Relaxed structures: In0.5625Al0.4375As0.3125P0.6875/In0.625Ga0.375As on InP(001)

Each layer is strained to the substrate's lattice, and an alloy is one quasirandom cell.

A superlattice of the two layers (Al11As33Ga7In30P15), relaxed in r2SCAN:
96
Lattice="8.3226 0 0 0 8.3226 0 0 0 34.7366" pbc="T T T"
In 0.038 0.027 0.674
Al 4.149 0.009 0.67
Al 8.296 4.146 0.706
Al 4.196 4.155 0.7
As 2.092 4.067 2.021
P 6.24 4.172 1.959
As 6.14 8.311 2.068
As 2.21 0.097 2.151
Al 2.161 2.128 3.528
In 6.171 2.154 3.52
In 2.116 6.2 3.546
In 6.208 6.167 3.564
As 0.112 2.088 4.867
P 4.049 2.21 4.972
P 0.015 6.236 4.958
P 4.145 6.13 5.069
In 4.11 0.031 6.364
Al 4.116 4.147 6.378
In 0.068 4.18 6.428
In 0.064 8.305 6.418
P 6.127 4.147 7.64
P 6.232 0.012 7.749
P 2.222 4.16 7.85
P 2.107 0.006 7.963
Al 2.166 6.209 9.144
In 6.159 6.21 9.131
Al 2.123 2.121 9.169
In 6.207 2.113 9.151
P 0.101 2.198 10.446
As 0.104 6.13 10.478
P 4.065 2.086 10.566
P 4.05 6.234 10.594
Al 4.111 0.01 11.805
Al 4.153 4.148 11.829
In 0.069 0.058 11.852
Al 0.005 4.1 11.856
P 6.228 4.153 13.045
As 2.094 4.06 13.209
As 6.127 8.315 13.169
As 2.223 0.095 13.348
In 6.152 2.154 14.63
In 6.204 6.154 14.645
Al 2.167 2.128 14.716
In 2.107 6.192 14.727
As 0.079 2.09 16.002
P 4.073 2.2 16.138
P 8.297 6.227 16.091
P 4.175 6.124 16.201
In 4.142 0.012 17.526
Ga 4.138 4.152 17.527
In 0.001 8.303 17.544
In 0.015 4.175 17.574
As 6.119 4.143 18.962
As 2.198 4.167 19.025
As 6.229 0.009 19.076
As 2.078 8.314 19.12
In 2.119 2.111 20.637
In 6.198 2.116 20.592
In 6.188 6.2 20.566
In 2.127 6.208 20.652
As 8.295 2.184 22.127
As 8.284 6.134 22.115
As 4.186 2.074 22.245
As 4.196 6.245 22.25
Ga 4.203 0 23.603
Ga 4.192 4.158 23.578
Ga 8.27 4.162 23.56
In 8.269 8.318 23.572
As 2.068 4.16 24.83
As 2.176 -0.001 24.942
As 6.232 4.159 25.009
As 6.134 0 25.122
In 2.11 2.118 26.438
Ga 6.2 2.115 26.443
In 2.11 6.202 26.433
Ga 6.201 6.206 26.438
As 8.219 2.077 27.828
As 8.22 6.243 27.821
As 4.256 2.183 27.946
As 4.255 6.138 27.937
Ga 4.216 4.165 29.391
In 8.282 4.163 29.387
In 4.198 8.317 29.405
In 8.28 8.319 29.397
As 2.191 4.163 30.781
As 6.141 4.176 30.888
As 2.076 8.321 30.924
As 6.243 8.309 31.004
In 2.125 2.132 32.431
In 2.117 6.191 32.435
In 6.206 2.116 32.475
In 6.211 6.207 32.526
As 0.011 2.209 33.963
As 0.031 6.127 34.011
As 4.158 2.09 34.083
As 4.132 6.234 34.107
